Relaxed structures: LaScO3/CaHfO3 on KTaO3(001)

Each layer is strained to the substrate's lattice, and an alloy is one ordered cell. In a superlattice, the layers' middles were held while the interfaces relaxed.

Bulk LaScO3, strained in its (001) plane, started from a⁻a⁻c⁻ tilts (LaScO3), relaxed in r2SCAN:
{"group": "Imma", "cell": {"a": 5.643, "b": 8.226, "c": 5.643}, "sites": [["La", "4e", 0, 0.25, 0.4832], ["O", "4e", 0, 0.25, 0.8964], ["O", "8g", 0.25, 0.0606, 0.25], ["Sc", "4a", 0, 0, 0]]}

A superlattice of the two layers (11 Ca, 11 Hf, 13 La, 72 O and 13 Sc atoms), relaxed in r2SCAN:
120
Lattice="5.643 0 0 0 5.643 0 0 0 48.5955" pbc="T T T"
Sc 2.828 2.801 0.048
Hf 5.636 5.619 0.052
O 3.939 1.067 0.361
O 4.558 3.906 0.37
O 0.59 0.217 1.998
Ca 5.592 2.582 2.001
O 2.232 3.049 2.011
Ca 2.884 5.373 1.988
O 3.955 1.135 3.541
O 4.512 3.963 3.546
Hf 5.64 0.005 4
Hf 2.815 2.824 3.972
O 1.128 1.69 4.427
O 1.685 4.514 4.432
Ca 2.759 0.259 5.98
O 3.402 2.612 5.981
Ca 0.056 3.075 5.981
O 5.058 5.436 5.982
O 1.13 1.69 7.539
O 1.692 4.512 7.539
Hf 0 0 7.972
Hf 2.821 2.821 7.972
O 3.951 1.131 8.405
O 4.513 3.953 8.405
O 0.579 0.209 9.965
Ca 5.586 2.568 9.965
O 2.242 3.031 9.965
Ca 2.879 5.39 9.965
O 3.951 1.131 11.526
O 4.513 3.953 11.526
Hf 0 0 11.958
Hf 2.821 2.821 11.958
O 1.13 1.69 12.391
O 1.692 4.512 12.391
Ca 2.764 0.253 13.951
O 3.401 2.612 13.951
Ca 0.057 3.075 13.951
O 5.064 5.434 13.951
O 1.129 1.693 15.507
O 1.695 4.516 15.519
Hf 0.001 0.003 15.942
Hf 2.821 2.821 15.942
O 3.955 1.136 16.383
O 4.513 3.956 16.371
O 0.583 0.226 17.935
Ca 5.588 2.575 17.922
O 2.235 3.022 17.933
Ca 2.879 5.382 17.931
O 3.941 1.122 19.524
O 4.492 3.974 19.452
Hf 2.83 2.823 19.93
Hf 5.638 5.637 19.924
O 1.704 4.523 20.327
O 1.14 1.684 20.405
O 3.393 2.683 21.918
O 5.125 5.419 21.919
La 2.77 0.228 22.065
Ca 0.061 3.053 22.086
O 1.161 1.659 23.558
O 1.682 4.499 23.614
Sc 2.815 2.821 23.983
Sc 0.008 5.636 23.987
O 3.953 1.122 24.367
O 4.483 3.971 24.425
O 0.524 0.152 26.033
La 5.59 2.604 26.021
O 2.295 2.957 26.035
La 2.879 5.415 26.037
O 3.976 1.144 27.661
O 4.495 3.964 27.661
Sc 2.826 2.815 28.083
Sc 0 5.641 28.082
O 1.159 1.665 28.512
O 1.671 4.489 28.501
La 2.762 0.215 30.13
O 3.358 2.668 30.134
La 0.061 3.037 30.128
O 5.109 5.489 30.133
O 1.155 1.67 31.756
O 1.666 4.492 31.756
Sc 0 0 32.182
Sc 2.821 2.821 32.182
O 3.977 1.151 32.608
O 4.488 3.973 32.608
O 0.535 0.152 34.234
La 5.583 2.605 34.234
O 2.287 2.973 34.234
La 2.881 5.426 34.234
O 3.977 1.151 35.86
O 4.488 3.973 35.86
Sc 0 0 36.285
Sc 2.821 2.821 36.285
O 1.155 1.67 36.711
O 1.666 4.492 36.711
La 2.762 0.217 38.337
O 3.356 2.67 38.337
La 0.06 3.038 38.337
O 5.108 5.491 38.337
O 1.154 1.671 39.967
O 1.668 4.492 39.965
Sc 2.823 2.82 40.388
Sc 5.642 5.641 40.385
O 3.977 1.149 40.815
O 4.49 3.97 40.815
O 0.533 0.146 42.438
La 5.589 2.602 42.438
O 2.292 2.97 42.438
La 2.881 5.423 42.439
O 3.979 1.142 44.072
O 4.494 3.965 44.075
Sc 2.823 2.818 44.494
Sc 0.007 5.634 44.479
O 1.159 1.659 44.899
O 1.665 4.485 44.902
La 2.764 0.221 46.53
O 3.351 2.665 46.539
La 0.051 3.015 46.526
O 5.129 5.502 46.561
O 1.165 1.615 48.11
O 1.642 4.457 48.112
